Relaxed structures from a DFT study of the aqueous equilibrium [Rh(OH)(H2O)5]²⁺ ⇌ [Rh(OH)2(H2O)4]⁺ + H⁺

They can include metastable forms and fragments. Learned potentials proposed many of the starting structures.

A dissolved species (11 H, 6 O and 1 Rh atoms, charge +2, singlet), relaxed in B3LYP-D4 in a continuum of water:
18
pbc="F F F"
Rh -0.004 -0.062 -0.02
O -0.721 1.272 -1.402
O 0.71 -1.343 1.413
O 1.075 1.522 0.912
O -0.979 -1.466 -0.982
O -1.647 0.263 1.159
O 1.658 -0.482 -1.141
H -0.971 -2.269 -0.436
H 0.012 -1.671 2.01
H -1.93 1.196 1.18
H 1.419 -0.989 -1.94
H 0.554 2.337 1.019
H -0.025 1.614 -1.994
H -2.412 -0.24 0.82
H 1.384 1.291 1.805
H 2.121 0.316 -1.457
H -1.379 0.849 -1.985
H 1.134 -2.137 1.038

A dissolved species (11 H, 6 O and 1 Rh atoms, charge +2, singlet), relaxed in B3LYP-D4 in a continuum of water:
18
pbc="F F F"
Rh -0.063 0.012 0.068
O -0.196 -0.895 1.903
O 0.142 -1.913 -0.827
O -2.094 -0.134 -0.165
O 0.05 0.863 -1.792
O 1.964 0.185 0.298
O -0.287 1.732 0.983
H 2.456 0.119 -0.541
H -0.374 2.425 0.31
H 0.88 -2.434 -0.464
H -0.438 -0.252 2.596
H -2.456 -0.982 0.154
H -0.814 1.173 -2.122
H 0.648 -1.287 2.193
H 0.642 1.637 -1.825
H -2.549 0.561 0.346
H 2.185 1.06 0.671
H 0.303 -1.867 -1.785

A dissolved species (11 H, 6 O and 1 Rh atoms, charge +2, singlet), relaxed in B3LYP-D4 in a continuum of water:
18
pbc="F F F"
Rh -0.072 0.05 0.119
O 0.351 -2.037 0.168
O -1.733 -0.355 -1.013
O -0.481 1.968 0.185
O 1.545 0.442 1.319
O 1.024 0.281 -1.596
O -1.183 -0.162 1.83
H 0.344 -2.454 -0.712
H -1.874 -0.845 1.754
H -0.76 2.252 -0.701
H -2.372 0.382 -0.995
H 1.228 1.218 -1.774
H 1.664 1.407 1.409
H -1.519 -0.493 -1.955
H 1.222 -2.249 0.548
H 2.387 0.104 0.962
H 1.882 -0.181 -1.575
H -1.653 0.67 2.029

A dissolved species (11 H, 6 O and 1 Rh atoms, charge +2, singlet), relaxed in B3LYP-D4 in a continuum of water:
18
pbc="F F F"
Rh -0.052 0.016 0.068
O -0.184 -0.883 1.907
O 0.149 -1.911 -0.825
O -2.082 -0.13 -0.159
O 0.07 0.865 -1.794
O 1.976 0.187 0.296
O -0.268 1.736 0.987
H 2.468 0.126 -0.544
H -0.444 2.421 0.322
H 0.885 -2.431 -0.458
H -0.409 -0.23 2.597
H -2.44 -0.981 0.155
H -0.804 1.012 -2.203
H 0.655 -1.289 2.193
H 0.509 1.736 -1.79
H -2.537 0.559 0.362
H 2.193 1.063 0.67
H 0.314 -1.867 -1.783

A dissolved species (11 H, 6 O and 1 Rh atoms, charge +2, singlet), relaxed in B3LYP-D4 in a continuum of water:
18
pbc="F F F"
Rh -0.07 0.008 0.064
O -0.208 -0.897 1.9
O 0.129 -1.918 -0.829
O -2.101 -0.127 -0.168
O 0.043 0.861 -1.796
O 1.957 0.172 0.302
O -0.292 1.727 0.983
H 2.458 0.114 -0.533
H -0.408 2.419 0.311
H 0.886 -2.426 -0.488
H -0.442 -0.251 2.593
H -2.465 -0.973 0.153
H -0.772 1.329 -2.053
H 0.636 -1.294 2.187
H 0.761 1.518 -1.866
H -2.55 0.57 0.345
H 2.178 1.041 0.687
H 0.258 -1.874 -1.793

A dissolved species with 12 outer waters (35 H, 18 O and 1 Rh atoms, charge +2, singlet), relaxed in B3LYP-D4 in a continuum of water:
54
pbc="F F F"
Rh 0.174 -0.671 0.45
O 0.499 -1.278 2.395
O 1.004 -2.482 -0.182
O -1.636 -1.63 0.506
O -0.182 -0.172 -1.512
O 2.034 0.231 0.409
O -0.646 1.042 1.11
H 2.471 0.207 -0.506
H -1.441 1.288 0.596
H 1.771 -2.818 0.365
H -0.002 -0.694 3.026
H -2.128 -1.521 1.378
H -1.168 -0.153 -1.682
H 1.461 -1.199 2.637
H 0.201 0.702 -1.819
H -2.231 -1.258 -0.2
H 1.947 1.194 0.657
H 1.318 -2.428 -1.119
O 1.325 2.704 1.123
H 0.457 2.187 1.185
H 1.534 3.015 2.017
O 3.162 -1.026 2.583
H 3.078 -0.418 1.817
H 3.684 -0.568 3.258
O 2.982 -3.443 1.316
H 3.24 -2.656 1.846
H 3.772 -3.679 0.804
O -3.068 2.004 -0.123
H -3.784 2.113 0.523
H -3.013 2.855 -0.586
O -2.982 -1.333 2.757
H -2.985 -2.143 3.29
H -2.422 -0.693 3.256
O 0.974 1.972 -2.536
H 1.015 2.848 -2.062
H 0.686 2.165 -3.441
O -2.802 -0.324 -1.501
H -3.09 0.535 -1.115
H -3.438 -0.577 -2.214
O 1.203 4.235 -1.103
H 1.234 3.792 -0.217
H 0.412 4.795 -1.082
O -1.127 0.465 3.594
H -1.013 0.879 2.682
H -0.933 1.143 4.258
O -4.568 -1.013 -3.464
H -4.97 -1.886 -3.332
H -4.162 -1.063 -4.344
O 1.583 -1.956 -2.765
H 1.477 -2.551 -3.523
H 0.783 -1.395 -2.735
O 3.089 0.27 -1.979
H 2.463 0.95 -2.318
H 2.763 -0.565 -2.378

A dissolved species with 12 outer waters (35 H, 18 O and 1 Rh atoms, charge +2, singlet), relaxed in B3LYP-D4 in a continuum of water:
54
pbc="F F F"
Rh -0.177 0.022 -0.296
O -0.26 -1.129 1.404
O 0.253 -1.698 -1.422
O -2.206 -0.248 -0.521
O -0.136 1.116 -2.031
O 1.839 0.202 -0.004
O -0.545 1.67 0.787
H 2.357 0.504 -0.801
H -1.476 1.921 0.68
H 0.702 -2.356 -0.828
H 0.031 -0.587 2.186
H -2.395 -1.171 -0.863
H -1.05 1.454 -2.25
H 0.332 -1.922 1.313
H 0.462 1.914 -2
H -2.688 -0.144 0.362
H 2.121 0.78 0.761
H 0.888 -1.499 -2.178
O -2.703 1.7 -2.44
H -2.853 1.05 -1.721
H -3.008 2.549 -2.084
O 1.187 3.633 0.648
H 0.449 2.949 0.695
H 0.824 4.456 1.008
O 2.637 1.771 2.007
H 2.271 2.609 1.635
H 3.597 1.894 2.057
O 1.961 -1.16 -3.349
H 2.419 -0.341 -3.048
H 1.519 -0.918 -4.178
O 1.555 3.192 -1.971
H 1.47 3.525 -1.039
H 1.386 3.943 -2.559
O -2.225 -0.15 4.122
H -2.13 -1.081 4.375
H -1.309 0.163 3.955
O 0.189 0.824 3.169
H 1.134 1.06 3.197
H -0.147 1.289 2.348
O 3.149 1.028 -2.173
H 4.107 1.159 -2.118
H 2.738 1.925 -2.223
O -0.564 -5.417 0.647
H -0.925 -5.62 -0.231
H -1.344 -5.251 1.199
O -3.488 0.178 1.711
H -3.033 0.009 2.576
H -4.342 -0.275 1.775
O -2.348 -2.666 -1.602
H -1.377 -2.574 -1.714
H -2.459 -3.387 -0.963
O 1.088 -3.271 0.577
H 0.528 -4.09 0.621
H 1.996 -3.536 0.789

A dissolved species with 12 outer waters (35 H, 18 O and 1 Rh atoms, charge +2, singlet), relaxed in B3LYP-D4 in a continuum of water:
54
pbc="F F F"
Rh 0.039 -0.469 0.119
O 0.08 -1.203 2.036
O 0.123 -2.483 -0.526
O -2.009 -0.583 0.153
O -0.064 0.19 -1.824
O 2.093 -0.366 0.099
O -0.011 1.42 0.791
H 2.5 -0.835 -0.682
H -0.785 1.891 0.415
H 0.932 -2.954 -0.182
H -0.106 -0.481 2.691
H -2.295 -1.533 0.264
H -0.929 0.676 -2.025
H 0.961 -1.621 2.287
H 0.676 0.827 -2.072
H -2.421 -0.067 0.902
H 2.393 0.579 0.078
H 0.22 -2.517 -1.513
O -2.444 -3.213 0.239
H -1.494 -3.275 0.004
H -2.512 -3.598 1.127
O 2.327 2.302 0.098
H 1.39 2.149 0.44
H 2.796 2.851 0.743
O 0.645 -2.098 -3.135
H 0.246 -2.442 -3.949
H 0.274 -1.201 -2.984
O 2.47 -3.591 0.157
H 2.917 -3.124 -0.586
H 2.618 -4.539 0.017
O -2.245 1.526 -2.362
H -2.425 1.977 -1.496
H -3.007 0.946 -2.514
O 1.838 1.874 -2.534
H 2.575 1.404 -2.953
H 2.18 2.164 -1.656
O -0.642 1.056 3.286
H -0.184 1.585 3.955
H -0.333 1.377 2.38
O 2.317 -2.45 2.644
H 2.511 -2.882 1.779
H 3.06 -1.847 2.801
O -2.425 2.697 0.049
H -2.591 3.659 0.181
H -2.864 2.224 0.786
O 3.08 -1.857 -1.882
H 3.868 -1.627 -2.395
H 2.344 -1.981 -2.525
O -3.085 0.912 2.093
H -2.356 1.002 2.751
H -3.865 0.6 2.577
O -2.854 5.41 0.308
H -3.481 5.641 1.012
H -2.047 5.898 0.533
